Relaxed structures: P63/mmc Nb2AlC(0001) on P63/mmc MnTe(0001)

7 cells of Nb2AlC(0001) on 4 of MnTe(0001), with [41-50] along [11-20]; the film is strained by +0.4% and +0.4% in the plane and −0.2% along its normal. The learned potential PET-MAD placed the film on the substrate, for up to three pairs of terminations. DFT then relaxed up to 6 Å on each side of the interface, with the rest of the substrate held and the rest of the film rigid, and the same atoms of each slab alone.

The interface (14 Al, 14 C, 28 Mn, 28 Nb and 28 Te atoms), relaxed in r2SCAN+rVV10:
112
Lattice="-8.2253 0 0 4.1127 -7.1233 0 0 0 50.4" pbc="T T F"
Te -2.343 -6.098 6.797
Te -4.399 -2.536 6.797
Mn -2.469 -3.793 8.344
Mn -4.526 -0.231 8.344
Mn -3.897 -6.995 8.794
Mn -5.954 -3.433 8.794
Te 0.024 -4.733 9.999
Te -2.032 -1.171 9.999
Te -4.117 -4.749 10.521
Te -6.174 -1.188 10.521
Mn 0.094 -7.059 11.939
Mn -1.962 -3.497 11.939
Mn 1.962 -3.613 12.07
Mn -0.094 -0.051 12.07
Te -2.056 -5.936 13.744
Te 2.056 -5.936 13.744
Te -4.113 -2.374 13.744
Te 0 -2.374 13.744
Mn -2.056 -3.562 15.386
Mn 2.056 -3.562 15.386
Mn -4.113 0 15.386
Mn 0 0 15.386
Te -4.113 -4.749 17.029
Te 0 -4.749 17.029
Te -6.169 -1.187 17.029
Te -2.056 -1.187 17.029
Mn -2.056 -3.562 18.672
Mn 2.056 -3.562 18.672
Mn -4.113 0 18.672
Mn 0 0 18.672
Te -2.056 -5.936 20.315
Te 2.056 -5.936 20.315
Te -4.113 -2.374 20.315
Te 0 -2.374 20.315
Mn -2.056 -3.562 21.958
Mn 2.056 -3.562 21.958
Mn -4.113 0 21.958
Mn 0 0 21.958
Te -4.113 -4.749 23.601
Te 0 -4.749 23.601
Te -6.169 -1.187 23.601
Te -2.056 -1.187 23.601
Mn -8.195 -0.035 25.215
Mn -2.152 -3.585 25.321
Mn -4.119 -0.076 25.302
Mn -6.132 -3.512 25.406
Te -2.073 -6.02 26.744
Te -0.15 -2.467 26.944
Te -4.06 -2.332 26.928
Te 1.89 -5.94 27.164
Mn -4.113 -7.079 28.328
Mn -3.319 -0.376 29.331
Mn 1.333 -4.454 29.468
Mn -1.19 -2.54 29.501
Te -6.218 -1.393 29.65
Te -3.566 -4.68 29.652
Nb -2.852 -6.713 31.812
Nb 0.152 -5.725 31.797
Nb 0.718 -2.705 31.826
Nb -1.66 -0.66 31.758
Nb -5.161 -4.711 31.92
Nb -2.219 -3.701 31.881
Nb -4.562 -1.624 31.857
C -1.073 -7.079 33.026
C 1.858 -6.076 33.045
C 0.11 -0.972 33.013
C -3.417 -5.043 33.114
C -0.466 -4.047 33.059
C -5.753 -2.997 33.074
C -2.799 -1.984 33.054
Nb 3.625 -6.412 34.3
Nb -1.648 -5.398 34.3
Nb 1.268 -4.356 34.305
Nb -4.005 -3.33 34.323
Nb -1.062 -2.317 34.284
Nb -6.364 -1.302 34.294
Nb -3.418 -0.294 34.288
Al -2.825 -6.737 36.541
Al 0.113 -5.719 36.541
Al -5.175 -4.702 36.541
Al -2.237 -3.684 36.541
Al 0.701 -2.666 36.541
Al -4.587 -1.649 36.541
Al -1.65 -0.631 36.541
Nb 3.637 -6.396 38.769
Nb -1.651 -5.378 38.769
Nb 1.287 -4.361 38.769
Nb -4.001 -3.343 38.769
Nb -1.063 -2.326 38.769
Nb -6.351 -1.308 38.769
Nb -3.413 -0.29 38.769
C -1.063 -7.076 40.015
C 1.874 -6.059 40.015
C -3.414 -5.041 40.015
C -0.476 -4.024 40.015
C -5.764 -3.006 40.015
C -2.826 -1.988 40.015
C 0.112 -0.971 40.015
Nb -2.825 -6.738 41.246
Nb 0.112 -5.72 41.246
Nb -5.175 -4.702 41.246
Nb -2.238 -3.685 41.246
Nb 0.7 -2.667 41.246
Nb -4.588 -1.649 41.246
Nb -1.65 -0.632 41.246
Al 3.638 -6.389 43.456
Al -1.65 -5.371 43.456
Al 1.288 -4.354 43.456
Al -4 -3.336 43.456
Al -1.062 -2.318 43.456
Al -6.35 -1.301 43.456
Al -3.412 -0.283 43.456

The strained slab of P63/mmc Nb2AlC(0001) alone (14 Al, 14 C and 28 Nb atoms), relaxed in r2SCAN+rVV10:
56
Lattice="-8.2253 0 0 4.1127 -7.1233 0 0 0 25.6" pbc="T T F"
Nb -2.857 -6.748 6.987
Nb 0.08 -5.731 6.987
Nb -5.208 -4.713 6.987
Nb -2.27 -3.696 6.987
Nb 0.668 -2.678 6.987
Nb -4.62 -1.66 6.987
Nb -1.683 -0.643 6.987
C -1.106 -7.085 8.156
C 1.832 -6.067 8.156
C -3.456 -5.05 8.156
C -0.519 -4.032 8.156
C -5.806 -3.015 8.156
C -2.869 -1.997 8.156
C 0.069 -0.979 8.156
Nb 3.581 -6.404 9.416
Nb -1.707 -5.386 9.416
Nb 1.231 -4.368 9.416
Nb -4.057 -3.351 9.416
Nb -1.119 -2.333 9.416
Nb -6.407 -1.315 9.416
Nb -3.469 -0.298 9.416
Al -2.869 -6.743 11.663
Al 0.068 -5.725 11.663
Al -5.22 -4.708 11.663
Al -2.282 -3.69 11.663
Al 0.656 -2.672 11.663
Al -4.632 -1.655 11.663
Al -1.694 -0.637 11.663
Nb 3.592 -6.402 13.89
Nb -1.695 -5.385 13.89
Nb 1.242 -4.367 13.89
Nb -4.045 -3.349 13.89
Nb -1.108 -2.332 13.89
Nb -6.396 -1.314 13.89
Nb -3.458 -0.296 13.89
C -1.108 -7.082 15.137
C 1.829 -6.065 15.137
C -3.458 -5.047 15.137
C -0.521 -4.03 15.137
C -5.808 -3.012 15.137
C -2.871 -1.994 15.137
C 0.067 -0.977 15.137
Nb -2.87 -6.744 16.368
Nb 0.068 -5.726 16.368
Nb -5.22 -4.708 16.368
Nb -2.283 -3.691 16.368
Nb 0.655 -2.673 16.368
Nb -4.633 -1.656 16.368
Nb -1.695 -0.638 16.368
Al 3.593 -6.395 18.577
Al -1.695 -5.377 18.577
Al 1.243 -4.36 18.577
Al -4.045 -3.342 18.577
Al -1.107 -2.325 18.577
Al -6.395 -1.307 18.577
Al -3.457 -0.289 18.577

The interface (14 Al, 14 C, 28 Mn, 28 Nb and 28 Te atoms), relaxed in r2SCAN+rVV10:
112
Lattice="-8.2253 0 0 4.1127 -7.1233 0 0 0 50.4" pbc="T T F"
Te -2.343 -6.098 6.957
Te -4.399 -2.536 6.957
Mn -2.469 -3.793 8.504
Mn -4.526 -0.231 8.504
Mn -3.897 -6.995 8.954
Mn -5.954 -3.433 8.954
Te 0.024 -4.733 10.16
Te -2.032 -1.171 10.16
Te -4.117 -4.749 10.682
Te -6.174 -1.188 10.682
Mn 0.094 -7.059 12.099
Mn -1.962 -3.497 12.099
Mn 1.962 -3.613 12.231
Mn -0.094 -0.051 12.231
Te -2.056 -5.936 13.904
Te 2.056 -5.936 13.904
Te -4.113 -2.374 13.904
Te 0 -2.374 13.904
Mn -2.056 -3.562 15.547
Mn 2.056 -3.562 15.547
Mn -4.113 0 15.547
Mn 0 0 15.547
Te -4.113 -4.749 17.19
Te 0 -4.749 17.19
Te -6.169 -1.187 17.19
Te -2.056 -1.187 17.19
Mn -2.056 -3.562 18.832
Mn 2.056 -3.562 18.832
Mn -4.113 0 18.832
Mn 0 0 18.832
Te -2.056 -5.936 20.475
Te 2.056 -5.936 20.475
Te -4.113 -2.374 20.475
Te 0 -2.374 20.475
Mn -2.056 -3.562 22.118
Mn 2.056 -3.562 22.118
Mn -4.113 0 22.118
Mn 0 0 22.118
Te -4.113 -4.749 23.761
Te 0 -4.749 23.761
Te -6.169 -1.187 23.761
Te -2.056 -1.187 23.761
Mn 2.09 -3.619 25.392
Mn -4.077 0 25.363
Mn -4.063 -7.026 25.458
Mn -2.114 -3.517 25.473
Te -1.848 -5.874 26.919
Te -4.207 -2.299 26.893
Te 2.078 -6.056 27.299
Te 0.005 -2.334 27.414
Mn -3.774 -6.79 28.668
Mn -5.996 -3.613 28.701
Mn -1.783 -1.438 29.404
Mn -0.49 -4.273 29.516
Te -3.26 -4.141 29.529
Te -5.32 -0.581 30.112
Al 3.57 -7.015 31.581
Al 1.149 -4.934 31.628
Al -1.979 -5.59 31.709
Al -1.216 -2.774 31.718
Al -6.76 -2.183 31.72
Al -3.12 -0.892 31.724
Al -4.236 -3.793 31.905
Nb 1.721 -6.568 33.915
Nb -3.582 -5.587 33.923
Nb -0.635 -4.548 33.913
Nb -0.051 -1.49 33.934
Nb -5.332 -0.492 33.888
Nb -5.941 -3.539 33.951
Nb -2.975 -2.514 33.957
C -0.044 -6.261 35.141
C 2.901 -5.231 35.183
C -2.389 -4.227 35.171
C 0.535 -3.195 35.184
C -4.745 -2.174 35.166
C -1.801 -1.15 35.184
C -7.071 -0.152 35.159
Nb 3.506 -6.935 36.413
Nb -1.786 -5.921 36.397
Nb 1.141 -4.906 36.409
Nb -4.139 -3.88 36.411
Nb -1.204 -2.866 36.42
Nb -6.487 -1.844 36.409
Nb -3.558 -0.821 36.403
Al 1.723 -6.589 38.639
Al -3.565 -5.572 38.639
Al -0.627 -4.554 38.639
Al -5.915 -3.536 38.639
Al -2.977 -2.519 38.639
Al -0.04 -1.501 38.639
Al -5.327 -0.483 38.639
Nb 3.487 -6.928 40.87
Nb -1.801 -5.911 40.87
Nb 1.137 -4.893 40.87
Nb -4.151 -3.876 40.87
Nb -1.213 -2.858 40.87
Nb -6.501 -1.84 40.87
Nb -3.563 -0.823 40.87
C -0.037 -6.252 42.109
C 2.9 -5.234 42.109
C -2.387 -4.217 42.109
C 0.55 -3.199 42.109
C -4.737 -2.181 42.109
C -1.8 -1.164 42.109
C -7.088 -0.146 42.109
Nb 1.727 -6.591 43.278
Nb -3.561 -5.574 43.278
Nb -0.623 -4.556 43.278
Nb -5.911 -3.538 43.278
Nb -2.973 -2.521 43.278
Nb -0.036 -1.503 43.278
Nb -5.323 -0.486 43.278

The strained slab of P63/mmc Nb2AlC(0001) alone (14 Al, 14 C and 28 Nb atoms), relaxed in r2SCAN+rVV10:
56
Lattice="-8.2253 0 0 4.1127 -7.1233 0 0 0 25.6" pbc="T T F"
Al 3.508 -6.885 7.023
Al -1.781 -5.867 7.023
Al 1.158 -4.849 7.023
Al -4.13 -3.831 7.023
Al -1.191 -2.816 7.024
Al -6.48 -1.796 7.023
Al -3.543 -0.779 7.023
Nb 1.719 -6.543 9.227
Nb -3.569 -5.526 9.228
Nb -0.631 -4.509 9.228
Nb -5.919 -3.491 9.228
Nb -2.981 -2.473 9.228
Nb -0.043 -1.455 9.228
Nb -5.331 -0.438 9.227
C -0.028 -6.21 10.474
C 2.909 -5.192 10.474
C -2.378 -4.174 10.474
C 0.559 -3.157 10.474
C -4.728 -2.139 10.474
C -1.791 -1.121 10.474
C -7.078 -0.104 10.474
Nb 3.511 -6.894 11.715
Nb -1.777 -5.877 11.715
Nb 1.161 -4.859 11.715
Nb -4.127 -3.842 11.715
Nb -1.189 -2.824 11.715
Nb -6.477 -1.806 11.715
Nb -3.54 -0.789 11.715
Al 1.738 -6.552 13.938
Al -3.55 -5.534 13.938
Al -0.612 -4.517 13.938
Al -5.9 -3.499 13.938
Al -2.962 -2.481 13.938
Al -0.025 -1.464 13.938
Al -5.312 -0.446 13.938
Nb 3.502 -6.891 16.169
Nb -1.786 -5.873 16.169
Nb 1.152 -4.856 16.169
Nb -4.136 -3.838 16.169
Nb -1.198 -2.821 16.169
Nb -6.486 -1.803 16.169
Nb -3.548 -0.785 16.169
C -0.022 -6.215 17.408
C 2.915 -5.197 17.408
C -2.372 -4.179 17.408
C 0.565 -3.162 17.408
C -4.723 -2.144 17.408
C -1.785 -1.126 17.408
C -7.073 -0.109 17.408
Nb 1.742 -6.554 18.577
Nb -3.546 -5.536 18.577
Nb -0.608 -4.519 18.577
Nb -5.896 -3.501 18.577
Nb -2.958 -2.483 18.577
Nb -0.021 -1.466 18.577
Nb -5.308 -0.448 18.577
